Relaxed point defects in Ag2Ga3MgNaZnS8 (P2)

Each is one defect in a periodic cell, named by the atoms that it adds and removes. Nearby atoms may have rearranged, and its site needn't be the most stable one. Unless it was free, the lattice is the bulk crystal's, which may come from another functional.

One interstitial Ag atom (Ag9Ga12Mg4Na4S32Zn4, charge +1), relaxed in r2SCAN:
65
Lattice="0.0233 0 -11.538 0.0116 -10.5994 -5.769 -11.4209 0 -5.7855" pbc="T T T"
Ga -8.612 -10.556 -20.17
S -7.362 -9.243 -18.73
S -9.965 -6.616 -18.589
Ga -8.552 -7.95 -17.323
Ga -2.859 -7.951 -17.311
Ag -11.208 -10.426 -17.11
S -7.145 -6.607 -16.081
S -4.143 -9.157 -15.877
S -10.116 -4.115 -15.916
S -9.721 -9.06 -15.744
S -4.57 -4.136 -15.73
S -7.198 -1.253 -15.567
Zn -11.288 -2.692 -14.558
Ga -2.922 -10.465 -14.484
Ga -8.564 -10.553 -14.381
Ag -0.047 -7.962 -14.399
Ag -5.778 -7.918 -14.356
Mg -8.554 -5.356 -14.427
Mg -2.835 -5.316 -14.417
Zn -5.79 -2.579 -14.342
S -10.098 -1.206 -13.214
S -4.316 -1.211 -13.227
S -6.977 -4.1 -12.994
S -1.223 -4.061 -13.042
S -7.331 -9.251 -12.91
S -1.655 -9.242 -12.941
S -9.961 -6.624 -12.775
S -4.26 -6.588 -12.774
Ga 0 -5.292 -11.577
Ga -8.58 -7.989 -11.512
Ga -2.878 -7.957 -11.525
Ga -5.726 -5.279 -11.516
Na -2.861 -2.566 -11.536
Na -8.565 -2.523 -11.533
Ag -5.741 -0.052 -11.521
Ag -0.028 -0.063 -11.453
S -7.192 -6.597 -10.282
S -1.464 -6.579 -10.312
S -9.836 -9.214 -10.085
S -4.125 -9.154 -10.067
S -10.229 -4.061 -10.078
S -4.507 -4.067 -10.037
S -7.131 -1.207 -9.789
S -1.457 -1.245 -9.766
Mg -8.599 -5.295 -8.673
Mg -2.878 -5.302 -8.657
Ga -2.914 -10.509 -8.628
Ag -5.788 -7.915 -8.602
Ag -0.114 -7.885 -8.597
Zn -5.73 -2.608 -8.628
S -10.136 -1.159 -7.533
S -4.283 -1.231 -7.442
S -6.964 -4.073 -7.259
S -1.176 -4.13 -7.321
S -1.655 -9.236 -7.168
S -4.271 -6.582 -7.016
Na -1.546 -1.561 -6.864
Na -8.612 -2.479 -5.867
Ga -5.745 -5.277 -5.787
Ga -0.005 -5.292 -5.771
Ag -5.741 -0.062 -5.672
Ag -3.668 -2.101 -5.155
S -1.478 -6.601 -4.525
S -1.517 -1.198 -4.129
Zn -0.058 -2.591 -2.937

One interstitial Mg atom (Ag8Ga12Mg5Na4S32Zn4, charge +2), relaxed in r2SCAN:
65
Lattice="0.0233 0 -11.538 0.0116 -10.5994 -5.769 -11.4209 0 -5.7855" pbc="T T T"
Ag -11.277 -7.973 -20.182
S -7.234 -9.269 -18.751
S -9.857 -6.599 -18.561
Na -8.659 -2.621 -17.356
Ga -8.461 -7.993 -17.341
Ga -11.329 -5.291 -17.325
Ga -2.754 -8.027 -17.241
Ag -11.319 -0.144 -17.22
S -7.042 -6.625 -16.068
S -9.754 -9.238 -15.966
S -3.979 -9.324 -15.84
S -10.135 -4.148 -15.774
S -7.097 -1.363 -15.608
Ga -8.554 -10.567 -14.512
Ag -11.31 -7.951 -14.461
Ag -5.494 -7.912 -14.45
Ga -2.72 -10.592 -14.357
Mg -8.491 -5.391 -14.425
Mg -2.742 -5.302 -14.393
Zn -11.293 -2.602 -14.442
Ga -8.493 0 -14.404
Zn -5.691 -2.699 -14.286
S -4.195 -1.209 -13.284
S -7.378 -9.053 -13.168
S -9.896 -1.289 -13.213
S -1.512 -9.23 -12.958
S -6.844 -4.181 -13.007
S -1.132 -4.063 -13.012
S -9.923 -6.621 -12.759
S -4.142 -6.6 -12.761
Ag -11.374 -0.117 -11.556
Ga -8.523 -7.988 -11.522
Ga -2.732 -7.979 -11.533
Ga -11.338 -5.341 -11.482
Ga -5.615 -5.343 -11.48
Na -8.406 -2.573 -11.49
Na -2.831 -2.601 -11.523
Ag -5.64 -0.094 -11.55
S -7.105 -6.642 -10.277
S -1.345 -6.616 -10.298
S -9.708 -9.277 -10.103
S -10.121 -4.086 -10.061
S -3.934 -9.128 -10.008
S -4.423 -4.119 -9.989
S -1.371 -1.31 -9.787
S -6.977 -1.214 -9.752
Mg -2.793 -5.41 -8.665
Mg -8.49 -5.324 -8.654
Zn -11.383 -2.632 -8.714
Ga -2.685 -10.451 -8.554
Ag -5.669 -7.945 -8.613
Zn -5.63 -2.647 -8.573
S -10.033 -1.189 -7.56
S -4.133 -1.333 -7.282
S -6.883 -4.082 -7.219
S -1.165 -4.121 -7.221
S -1.448 -9.222 -7.124
S -4.163 -6.649 -6.969
Ag -6.423 -0.26 -6.163
Mg -2.602 -2.73 -5.915
Ga -5.635 -5.303 -5.784
S -1.391 -6.638 -4.468
Na -4.44 -1.092 -4.542
S -4.315 -3.978 -4.387
S -1.505 -1.342 -4.173

One interstitial Zn atom (Ag8Ga12Mg4Na4S32Zn5, charge +2), relaxed in r2SCAN:
65
Lattice="0.0233 0 -11.538 0.0116 -10.5994 -5.769 -11.4209 0 -5.7855" pbc="T T T"
Ag -11.296 -7.915 -20.158
S -7.244 -9.265 -18.743
S -9.845 -6.557 -18.547
Na -8.71 -2.731 -17.394
Ga -2.734 -8.065 -17.29
Ga -8.453 -7.962 -17.339
Ga -11.358 -5.284 -17.308
Ag -11.23 -0.083 -17.265
S -7.012 -6.613 -16.073
S -3.925 -9.356 -15.852
S -9.73 -9.203 -15.947
S -10.185 -4.162 -15.725
S -7.265 -1.513 -15.478
Ga -8.519 -10.561 -14.53
Ag -11.342 -7.953 -14.457
Ag -5.453 -7.94 -14.495
Mg -8.479 -5.378 -14.441
Mg -2.716 -5.299 -14.432
Zn -11.324 -2.589 -14.393
Zn -5.583 -2.755 -14.338
Ga -8.569 -0.007 -14.313
S -4.241 -1.188 -13.346
S -7.368 -9.011 -13.17
S -9.959 -1.282 -13.118
S -1.49 -9.223 -12.959
S -6.803 -4.19 -13.047
S -1.129 -4.055 -13.024
S -9.954 -6.578 -12.783
S -4.127 -6.599 -12.805
Ga -2.739 -7.973 -11.558
Na -2.825 -2.526 -11.565
Ag -5.62 -0.08 -11.553
Ga -8.553 -7.911 -11.531
Ga -11.357 -5.302 -11.477
Ga -5.581 -5.338 -11.511
Na -8.33 -2.572 -11.507
Ag -11.393 -0.053 -11.479
S -7.09 -6.614 -10.297
S -1.371 -6.608 -10.292
S -9.707 -9.222 -10.068
S -3.954 -9.131 -10.056
S -10.092 -4.074 -10.075
S -4.398 -4.095 -10.038
S -1.277 -1.283 -9.857
S -6.928 -1.198 -9.74
Ga -2.727 -10.502 -8.654
Mg -2.798 -5.352 -8.651
Mg -8.469 -5.309 -8.663
Zn -11.373 -2.643 -8.739
Ag -5.693 -7.965 -8.644
Zn -5.576 -2.643 -8.571
Ga -2.644 -0.029 -8.612
S -10.005 -1.194 -7.596
S -3.982 -1.429 -7.344
S -1.471 -9.288 -7.187
S -6.845 -4.082 -7.235
S -1.224 -4.043 -7.142
S -4.155 -6.678 -7.004
Zn -2.612 -2.668 -5.902
Ga -5.595 -5.311 -5.81
Ag -7.107 -0.026 -5.739
Na -4.683 -1.004 -4.823
S -1.388 -6.652 -4.503
S -4.266 -3.959 -4.449
S -1.519 -1.397 -4.227

One interstitial Ga atom (Ag8Ga13Mg4Na4S32Zn4, charge +3), loosely relaxed in r2SCAN:
65
Lattice="0.0233 0 -11.538 0.0116 -10.5994 -5.769 -11.4209 0 -5.7855" pbc="T T T"
Ga -8.668 -10.463 -20.119
Ag -11.33 -7.874 -20.128
S -7.273 -9.245 -18.739
S -9.837 -6.591 -18.522
Ga -2.756 -8.143 -17.327
Ga -8.43 -7.952 -17.282
Ga -11.336 -5.286 -17.332
S -6.98 -6.579 -16.066
S -9.667 -9.241 -15.897
S -3.961 -9.38 -15.844
S -10.155 -4.106 -15.792
S -7.26 -1.205 -15.537
Ag -11.349 -7.997 -14.503
Ag -5.55 -8.001 -14.481
Mg -2.711 -5.356 -14.476
Mg -8.479 -5.324 -14.473
Zn -11.266 -2.525 -14.475
Zn -6.129 -2.206 -13.861
S -4.163 -1.277 -13.312
S -7.348 -9.116 -13.066
S -1.141 -4.112 -13.059
S -9.95 -1.25 -13.142
S -1.492 -9.233 -12.955
S -6.899 -4.117 -12.983
S -9.96 -6.592 -12.863
S -4.184 -6.587 -12.838
Ga -8.593 -7.925 -11.581
Ga -2.764 -7.943 -11.621
Ag -5.639 -0.137 -11.611
Ga -11.348 -5.386 -11.501
Ga -5.611 -5.305 -11.515
Na -2.776 -2.634 -11.547
Ag -11.359 -0.026 -11.461
Na -8.462 -2.526 -11.377
Ag -6.293 -9.817 -10.979
S -7.12 -6.614 -10.332
S -1.373 -6.63 -10.325
S -3.976 -9.218 -10.156
S -9.815 -9.159 -10.118
S -10.124 -4.16 -10.078
S -4.394 -4.119 -10.028
S -1.297 -1.276 -9.883
S -6.875 -1.204 -9.715
Zn -11.375 -2.719 -8.751
Ga -2.771 -10.536 -8.701
Ag -5.726 -8.003 -8.699
Mg -2.806 -5.423 -8.689
Ga -8.49 -0.012 -8.683
Mg -8.479 -5.346 -8.646
Zn -5.577 -2.696 -8.567
Ga -2.63 -0.016 -8.626
S -10.037 -1.25 -7.622
S -1.495 -9.338 -7.267
S -3.94 -1.487 -7.293
S -6.848 -4.106 -7.236
S -1.193 -4.053 -7.193
S -4.162 -6.771 -7.078
Ga -5.555 -5.362 -5.885
Ga -2.614 -2.802 -5.94
Na -8.61 -2.586 -5.842
Ag -11.267 -0.106 -5.776
Na -4.703 -1.389 -4.678
S -1.403 -6.717 -4.564
S -4.123 -4.038 -4.604
S -1.525 -1.476 -4.32

One interstitial Ga atom (Ag8Ga13Mg4Na4S32Zn4, charge +1), relaxed in r2SCAN:
65
Lattice="0.0233 0 -11.538 0.0116 -10.5994 -5.769 -11.4209 0 -5.7855" pbc="T T T"
Ga -8.451 -10.594 -20.063
S -7.245 -9.162 -18.717
S -9.937 -6.581 -18.534
Ga -8.506 -7.944 -17.3
Ga -2.788 -7.971 -17.181
Ga -5.728 -5.221 -17.248
Na -8.548 -2.555 -17.22
Ga -0.614 -9.742 -16.374
S -7.168 -6.571 -16.013
S -9.73 -9.244 -15.911
S -4.058 -9.26 -15.825
S -10.177 -4.097 -15.791
S -4.487 -4.007 -15.786
S -7.092 -1.235 -15.533
Ag -11.195 -7.738 -14.578
Ga -8.466 -10.569 -14.476
Ag -5.658 -7.902 -14.417
Ag 0.009 -7.918 -14.351
Mg -8.546 -5.307 -14.366
Mg -2.877 -5.193 -14.362
Zn -11.33 -2.635 -14.353
Zn -5.679 -2.581 -14.351
S -9.979 -1.21 -13.174
S -4.243 -1.2 -13.206
S -7.342 -9.17 -13.014
S -1.646 -9.216 -12.961
S -6.908 -4.073 -12.987
S -1.202 -3.996 -12.984
S -4.242 -6.551 -12.78
S -9.956 -6.598 -12.706
Ga -8.53 -7.976 -11.514
Ga -2.874 -7.949 -11.55
Ga -5.696 -5.27 -11.496
Ga 0.013 -5.245 -11.535
Na -8.545 -2.582 -11.497
Ag -5.692 -0.011 -11.542
Na -2.86 -2.553 -11.446
S -4.243 -9.21 -10.268
S -7.152 -6.602 -10.269
S -1.448 -6.575 -10.335
S -9.675 -9.221 -9.983
S -10.203 -4.061 -10.018
S -4.464 -4.132 -9.972
S -7.048 -1.24 -9.85
S -1.395 -1.239 -9.69
Ga -3.047 -10.516 -8.796
Ag -5.606 -7.862 -8.615
Mg -2.861 -5.441 -8.574
Mg -8.559 -5.312 -8.641
Zn -5.71 -2.642 -8.617
Ga -2.946 -0.012 -8.527
S -2.026 -8.711 -7.678
S -9.922 -1.237 -7.485
Ag -0.162 -10.188 -7.373
S -4.333 -1.297 -7.37
S -1.194 -4.126 -7.263
S -6.981 -4.059 -7.227
S -4.3 -6.562 -6.86
Ag -5.884 -0.083 -5.827
Ag -0.026 -0.001 -5.762
Ga -0.009 -5.254 -5.709
Na -2.774 -2.604 -5.741
S -1.486 -6.487 -4.422
S -1.425 -1.137 -4.025
Zn -0.015 -2.581 -2.873

One interstitial Ga atom (Ag8Ga13Mg4Na4S32Zn4, charge +2, atomic moments summing to 0.7 μB), loosely relaxed in r2SCAN:
65
Lattice="0.0233 0 -11.538 0.0116 -10.5994 -5.769 -11.4209 0 -5.7855" pbc="T T T"
Ga -8.655 -10.503 -20.129
Ag -11.355 -7.896 -20.14
S -7.296 -9.261 -18.731
S -9.856 -6.602 -18.542
Ga -8.468 -7.97 -17.285
Ga -11.336 -5.275 -17.345
Ga -2.762 -8.052 -17.232
S -7.029 -6.611 -16.059
S -9.697 -9.269 -15.903
S -3.97 -9.372 -15.822
S -10.113 -4.103 -15.833
S -7.208 -1.208 -15.544
Ag -11.348 -7.986 -14.5
Ag -5.564 -8 -14.464
Mg -8.485 -5.329 -14.467
Mg -2.751 -5.247 -14.471
Zn -11.286 -2.584 -14.488
Zn -6.06 -2.208 -13.867
S -4.134 -1.213 -13.309
S -9.971 -1.273 -13.167
S -7.341 -9.146 -13.052
S -1.508 -9.267 -12.97
S -6.892 -4.109 -12.992
S -1.136 -4.068 -13.047
S -4.18 -6.571 -12.858
S -9.935 -6.606 -12.845
Ga -2.77 -7.956 -11.648
Ga -8.581 -7.95 -11.57
Ag -5.63 -0.142 -11.613
Ga -11.353 -5.371 -11.531
Ga -5.619 -5.314 -11.525
Na -2.801 -2.612 -11.542
Ag -11.397 -0.082 -11.46
Na -8.465 -2.521 -11.402
Ag -6.239 -9.811 -10.963
S -1.359 -6.651 -10.366
S -7.123 -6.621 -10.326
S -9.807 -9.179 -10.108
S -3.948 -9.163 -10.116
S -10.14 -4.136 -10.092
S -4.404 -4.138 -10.035
S -1.291 -1.285 -9.888
S -6.889 -1.21 -9.727
Zn -11.411 -2.671 -8.786
Ag -5.731 -8.005 -8.665
Mg -2.841 -5.516 -8.729
Mg -8.505 -5.341 -8.663
Ga -8.5 -0.021 -8.684
Ga -2.636 -10.453 -8.64
Zn -5.576 -2.693 -8.567
Ga -2.662 -0.061 -8.625
S -10.034 -1.257 -7.614
S -1.154 -4.224 -7.368
S -6.872 -4.118 -7.26
S -3.938 -1.53 -7.311
S -1.473 -9.192 -7.138
S -4.199 -6.758 -7.035
Ga -2.515 -2.896 -5.971
Ga -5.607 -5.354 -5.855
Na -8.576 -2.567 -5.854
Ag -11.288 -0.09 -5.792
Na -4.565 -1.344 -4.664
S -4.214 -4.037 -4.596
S -1.404 -6.621 -4.494
S -1.574 -1.443 -4.279

S in place of one Na atom (Ag8Ga12Mg4Na3S33Zn4, charge +1), loosely relaxed in r2SCAN:
64
Lattice="0.0233 0 -11.538 0.0116 -10.5994 -5.769 -11.4209 0 -5.7855" pbc="T T T"
Ga -8.403 -10.518 -20.188
Ag -11.347 -7.93 -20.198
S -7.257 -9.147 -18.733
S -9.925 -6.568 -18.552
Ga -8.524 -7.916 -17.31
Ga -11.384 -5.241 -17.303
S -7.115 -6.553 -16.091
S -4.053 -9.223 -15.932
S -9.816 -9.135 -15.913
S -4.428 -4.043 -15.873
S -10.148 -4.059 -15.788
S -7.068 -1.236 -15.606
Ga -2.838 -10.541 -14.46
Ag -5.684 -7.933 -14.472
Ga -8.677 -10.456 -14.433
Mg -8.499 -5.288 -14.399
Mg -2.811 -5.275 -14.449
Zn -5.659 -2.627 -14.416
Zn -11.316 -2.627 -14.314
S -4.223 -1.264 -13.248
S -9.893 -1.118 -13.101
S -7.326 -9.216 -13.039
S -1.651 -9.172 -13.021
S -1.199 -4.058 -13.004
S -6.905 -4.041 -13.041
S -9.936 -6.599 -12.781
S -4.222 -6.597 -12.842
Ga -8.534 -7.989 -11.555
Ga -2.851 -7.943 -11.554
Ga -5.689 -5.27 -11.631
Ag -5.644 -0.006 -11.634
Ag -0.109 -10.497 -11.516
Ga -11.405 -5.304 -11.545
Na -2.709 -2.455 -11.478
S -8.915 -2.077 -11.096
S -7.111 -6.617 -10.35
S -1.425 -6.589 -10.311
S -9.734 -9.232 -10.082
S -4.053 -9.215 -10.123
S -4.403 -4.1 -10.143
S -7.326 -1.233 -10.052
S -10.228 -4.168 -9.953
S -1.247 -1.171 -9.698
Zn -5.648 -2.733 -8.788
Ga -2.834 -10.581 -8.68
Ag -5.657 -7.906 -8.681
Mg -8.5 -5.382 -8.683
Mg -2.791 -5.3 -8.672
Ag -0.009 -7.892 -8.622
S -4.493 -1.122 -7.669
S -10.012 -1.216 -7.497
S -6.913 -4.065 -7.329
S -1.61 -9.232 -7.227
S -1.202 -4.049 -7.208
S -4.214 -6.568 -7.047
Na -2.972 -2.424 -5.907
Ga -2.835 -7.967 -5.813
Ga -5.672 -5.249 -5.804
Na -8.55 -2.559 -5.792
Ag -11.411 -0.002 -5.782
Ag -5.714 0 -5.748
S -1.443 -6.624 -4.527
S -1.437 -1.255 -4.117
Zn -0.037 -2.568 -2.876

S in place of one Na atom (Ag8Ga12Mg4Na3S33Zn4, charge +3), loosely relaxed in r2SCAN:
64
Lattice="0.0233 0 -11.538 0.0116 -10.5994 -5.769 -11.4209 0 -5.7855" pbc="T T T"
Ga -8.305 -10.364 -20.179
Ag -11.369 -7.961 -20.178
S -7.197 -9.03 -18.718
S -9.926 -6.538 -18.615
Ag -5.61 -10.54 -17.42
Ga -2.81 -7.992 -17.309
Ga -8.532 -7.82 -17.325
Ga -5.669 -5.26 -17.278
S -7.122 -6.564 -16.035
S -4.035 -9.277 -15.89
S -9.882 -8.988 -15.913
S -10.157 -4.092 -15.821
S -4.441 -4.031 -15.839
S -7.092 -1.217 -15.538
Ag -5.701 -8.018 -14.465
Ga -8.801 -10.329 -14.446
Mg -8.551 -5.327 -14.379
Mg -2.822 -5.276 -14.433
Zn -5.639 -2.605 -14.384
S -4.218 -1.227 -13.22
S -6.871 -4.108 -13.068
S -7.366 -9.252 -13.021
S -1.617 -9.251 -12.997
S -1.206 -4.034 -13.025
S -4.231 -6.653 -12.862
S -9.97 -6.627 -12.764
S -9.723 -1.026 -12.844
Ga -2.847 -7.979 -11.583
Ga -5.668 -5.333 -11.612
Ga 0.02 -5.256 -11.578
Ga -8.552 -7.986 -11.538
Na -2.676 -2.418 -11.454
S -8.506 -2.006 -11.54
Ag -0.075 -10.473 -11.399
S -1.441 -6.6 -10.361
S -7.129 -6.62 -10.334
S -4.363 -4.137 -10.157
S -7.38 -0.996 -10.177
S -9.746 -9.258 -10.067
S -4.064 -9.225 -10.128
S -10.219 -4.076 -10.087
S -1.148 -1.138 -9.669
Ga -2.832 -10.566 -8.675
Ag -5.59 -7.856 -8.717
Mg -2.842 -5.434 -8.673
Mg -8.542 -5.295 -8.738
Zn -0.194 -2.924 -8.715
Ga -2.825 -0.01 -8.658
Ag -0.109 -7.819 -8.602
Zn -5.453 -2.929 -8.592
S -4.52 -1.122 -7.658
S -10.016 -1.215 -7.571
S -6.928 -4.084 -7.282
S -1.604 -9.238 -7.209
S -1.323 -4.14 -7.184
S -4.246 -6.61 -6.978
Na -3.003 -2.424 -5.883
Na -8.562 -2.492 -5.788
Ag -11.379 -0.014 -5.844
Ga -0.017 -5.328 -5.736
Ag -5.736 -0.018 -5.718
S -1.452 -6.65 -4.487
S -1.462 -1.258 -4.119
Zn -0.043 -2.609 -2.939

S in place of one Na atom (Ag8Ga12Mg4Na3S33Zn4, charge -1), relaxed in r2SCAN:
64
Lattice="0.0233 0 -11.538 0.0116 -10.5994 -5.769 -11.4209 0 -5.7855" pbc="T T T"
Ga -8.517 -10.579 -20.158
S -7.328 -9.214 -18.685
S -9.951 -6.566 -18.587
Ag 0.029 -10.574 -17.258
Ga -2.834 -7.951 -17.277
Ga -8.558 -7.914 -17.29
Ga -5.721 -5.243 -17.286
S -7.234 -6.48 -16.03
S -9.771 -9.19 -15.868
S -10.278 -4.017 -15.911
S -4.409 -4.015 -15.896
S -4.088 -9.167 -15.846
S -7.053 -1.144 -15.636
Zn -5.619 -2.505 -14.458
Ga -2.866 -10.542 -14.431
Ag -11.362 -7.913 -14.4
Ag 0.005 -7.931 -14.427
Ag -5.745 -7.844 -14.439
Mg -2.881 -5.319 -14.44
Mg -8.686 -4.994 -14.286
S -6.49 -4.361 -13.158
S -10.038 -1.241 -13.236
S -4.299 -1.146 -13.176
S -1.252 -4.082 -13.07
S -1.554 -9.287 -12.966
S -7.339 -9.206 -13.028
S -8.304 -2.984 -12.956
S -9.935 -6.577 -12.752
S -4.16 -6.675 -12.735
Ga -8.536 -7.982 -11.553
Ga -0.026 -5.264 -11.581
Ag -5.681 -10.522 -11.547
Ga -2.764 -8.038 -11.53
Ga -11.351 -5.216 -11.497
Na -2.895 -2.623 -11.543
Ag -11.381 -0.07 -11.479
Ga -5.57 -5.368 -11.385
Ag -5.785 -0.087 -11.39
S -7.158 -6.617 -10.253
S -1.412 -6.619 -10.296
S -9.756 -9.204 -10.08
S -4.035 -9.187 -10.062
S -10.166 -3.974 -10.063
S -4.421 -4.108 -9.92
S -7.307 -1.396 -9.933
S -1.465 -1.199 -9.873
Mg -8.581 -5.227 -8.695
Zn -11.407 -2.583 -8.66
Zn -0.045 -2.556 -8.694
Zn -5.775 -2.526 -8.684
Ga -8.565 -0.022 -8.695
Ga -2.842 -10.541 -8.599
Ag -5.721 -7.971 -8.598
Mg -2.795 -5.376 -8.59
S -4.346 -1.172 -7.495
S -10.042 -1.184 -7.447
S -6.941 -4.052 -7.261
S -1.178 -4.092 -7.261
S -1.616 -9.16 -7.187
S -4.276 -6.599 -6.974
Na -2.805 -2.5 -5.853
Na -8.561 -2.522 -5.754
S -1.451 -6.572 -4.513
S -1.449 -1.218 -4.025

S in place of one Na atom (Ag8Ga12Mg4Na3S33Zn4, charge -3), loosely relaxed in r2SCAN:
64
Lattice="0.0233 0 -11.538 0.0116 -10.5994 -5.769 -11.4209 0 -5.7855" pbc="T T T"
Ga -8.474 -10.547 -20.341
S -7.295 -9.324 -18.734
S -9.912 -6.738 -18.581
Ga -8.508 -8.033 -17.303
Ga -11.357 -5.387 -17.343
Ga -2.822 -7.948 -17.177
Ga -5.571 -5.281 -17.232
S -7.128 -6.589 -16.07
S -10.109 -4.094 -15.975
S -9.703 -9.161 -15.776
S -4.135 -9.231 -15.84
S -4.36 -4.065 -15.758
S -7.107 -1.332 -15.676
Ga -2.848 -10.591 -14.472
Ag -0.137 -7.963 -14.465
Ag -5.707 -7.886 -14.394
Mg -2.732 -5.392 -14.438
Mg -8.541 -5.257 -14.417
Zn -5.666 -2.616 -14.385
Ag -11.271 -7.779 -14.221
S -10.341 -1.009 -13.749
S -4.345 -1.185 -13.18
S -7.236 -9.245 -12.956
S -1.157 -4.138 -12.984
S -6.925 -4.036 -13.032
S -1.552 -9.415 -12.913
S -4.166 -6.625 -12.777
S -9.856 -6.383 -12.724
S -9.733 -2.05 -12.042
Ga -8.504 -7.854 -11.687
Ga -2.791 -8.086 -11.581
Ga -5.717 -5.262 -11.605
Na -2.886 -2.674 -11.576
Ag -11.369 -10.071 -11.492
Ga -11.2 -4.219 -11.421
Ag -5.768 -0.146 -11.371
Ag -11.348 -0.137 -11.093
S -1.378 -6.75 -10.334
S -7.045 -6.65 -10.333
S -1.496 -0.974 -10.194
S -4.038 -9.262 -10.085
S -9.629 -8.981 -10.064
S -4.525 -4.111 -10.093
S -7.23 -1.382 -9.842
S -9.667 -3.831 -9.503
Zn -0.24 -2.608 -9.152
Mg -2.93 -5.46 -8.821
Zn -5.694 -2.584 -8.668
Ag -5.692 -7.982 -8.608
Ga -8.488 -0.007 -8.625
Mg -8.351 -5.452 -8.531
Zn -11.215 -2.567 -8.461
S -1.462 -3.956 -7.866
S -4.235 -1.274 -7.467
S -1.707 -9.064 -7.273
S -10.067 -0.92 -7.319
S -6.784 -4.12 -7.193
S -4.244 -6.637 -6.977
Na -8.57 -2.579 -5.994
Na -2.642 -2.734 -5.881
Ag -5.633 -0.098 -5.736
S -1.466 -6.581 -4.54
S -1.487 -1.428 -3.874
Ga -2.851 -0.003 -2.803

S in place of one Na atom (Ag8Ga12Mg4Na3S33Zn4, charge +2, atomic moments summing to 0.7 μB), loosely relaxed in r2SCAN:
64
Lattice="0.0233 0 -11.538 0.0116 -10.5994 -5.769 -11.4209 0 -5.7855" pbc="T T T"
Ga -8.357 -10.397 -20.214
Ag -11.349 -7.928 -20.172
S -7.254 -9.047 -18.752
S -9.935 -6.519 -18.573
Ag -5.597 -10.498 -17.455
Ga -2.804 -7.988 -17.311
Ga -8.553 -7.856 -17.322
Ga -5.656 -5.282 -17.287
S -7.122 -6.581 -16.053
S -4.041 -9.244 -15.89
S -9.902 -9.015 -15.915
S -10.144 -4.047 -15.785
S -4.439 -4.044 -15.845
S -7.107 -1.246 -15.549
Ga -8.796 -10.395 -14.495
Ga -2.82 -10.571 -14.435
Ag -5.702 -7.987 -14.438
Mg -8.527 -5.319 -14.394
Mg -2.812 -5.278 -14.43
Zn -5.654 -2.628 -14.383
S -4.23 -1.263 -13.22
S -7.371 -9.278 -13.061
S -1.624 -9.21 -13
S -6.873 -4.115 -13.048
S -1.218 -4.034 -12.994
S -9.867 -1.006 -12.994
S -9.952 -6.605 -12.771
S -4.218 -6.64 -12.843
Ga -8.54 -7.996 -11.579
Ga -2.84 -7.965 -11.554
Ga -5.667 -5.334 -11.605
S -8.649 -2.007 -11.606
Ga 0.022 -5.222 -11.527
Ag -0.136 -10.469 -11.402
Na -2.686 -2.409 -11.44
S -7.11 -6.648 -10.348
S -1.42 -6.596 -10.327
S -7.448 -1.021 -10.298
S -4.339 -4.149 -10.15
S -9.757 -9.226 -10.097
S -4.053 -9.245 -10.133
S -10.215 -4.131 -10.014
S -1.174 -1.136 -9.665
Ga -2.844 -10.597 -8.667
Ag -5.581 -7.882 -8.7
Mg -8.523 -5.35 -8.729
Ag -0.095 -7.842 -8.558
Mg -2.774 -5.379 -8.649
Zn -5.417 -2.947 -8.584
Zn -0.003 -2.736 -8.561
S -4.526 -1.115 -7.67
S -10.016 -1.235 -7.558
S -6.909 -4.103 -7.296
S -1.622 -9.26 -7.203
S -1.247 -4.075 -7.173
S -4.214 -6.591 -6.999
Na -3.004 -2.415 -5.881
Na -8.547 -2.525 -5.811
Ag -11.374 -0.023 -5.83
Ga 0.007 -5.31 -5.719
Ag -5.755 -0.027 -5.714
S -1.446 -6.64 -4.498
S -1.459 -1.285 -4.099
Zn -0.035 -2.631 -2.912

S in place of one Na atom (Ag8Ga12Mg4Na3S33Zn4, charge -2, atomic moments summing to 0.6 μB), loosely relaxed in r2SCAN:
64
Lattice="0.0233 0 -11.538 0.0116 -10.5994 -5.769 -11.4209 0 -5.7855" pbc="T T T"
Ga -8.458 -10.542 -20.232
S -7.27 -9.272 -18.695
S -9.89 -6.638 -18.56
Ga -11.371 -5.291 -17.351
Ga -8.519 -7.986 -17.295
Ga -2.806 -7.936 -17.191
S -7.115 -6.58 -16.061
S -4.114 -9.241 -15.865
S -10.164 -4.05 -15.867
S -9.696 -9.212 -15.816
S -4.44 -4.092 -15.756
S -7.087 -1.284 -15.606
Ga -2.851 -10.552 -14.45
Ag -0.048 -7.824 -14.518
Ag -5.69 -7.932 -14.392
Mg -2.743 -5.382 -14.446
Mg -8.43 -5.196 -14.433
Zn -5.65 -2.605 -14.361
Ag -11.299 -7.864 -14.322
S -10.295 -1.022 -13.482
S -4.298 -1.16 -13.207
S -7.237 -9.33 -13.01
S -1.601 -9.201 -13.01
S -1.239 -4.058 -12.957
S -6.866 -4.002 -12.951
S -4.198 -6.598 -12.78
S -9.816 -6.42 -12.836
Ga -10.686 -4.355 -11.993
S -9.724 -2.245 -11.903
Ga -8.527 -7.977 -11.664
Ag -11.314 -10.37 -11.604
Ga -2.824 -7.986 -11.546
Ga -5.658 -5.256 -11.538
Na -2.932 -2.597 -11.525
Ag -5.757 -0.145 -11.398
Ag -0.106 -10.37 -11.304
S -1.382 -6.655 -10.301
S -7.093 -6.642 -10.344
S -4.041 -9.211 -10.084
S -9.695 -9.139 -10.064
S -4.419 -4.146 -9.98
S -1.445 -1.064 -10.039
S -7.196 -1.474 -9.891
S -10.315 -4.365 -9.739
Zn -0.203 -2.59 -8.923
Mg -8.423 -5.35 -8.665
Zn -5.653 -2.589 -8.66
Ga -8.472 -0.088 -8.693
Ga -2.824 -10.553 -8.6
Ag -5.723 -7.947 -8.633
Mg -2.794 -5.408 -8.63
Zn -11.364 -2.611 -8.638
S -10.022 -1.165 -7.466
S -4.229 -1.25 -7.459
S -1.25 -3.98 -7.401
S -1.649 -9.12 -7.227
S -6.867 -4.081 -7.231
S -4.254 -6.629 -6.992
Na -8.561 -2.557 -5.838
Ga -5.648 -5.275 -5.747
Na -2.815 -2.635 -5.741
Ag -5.646 -0.056 -5.729
S -1.486 -6.532 -4.59
S -1.431 -1.258 -4.004
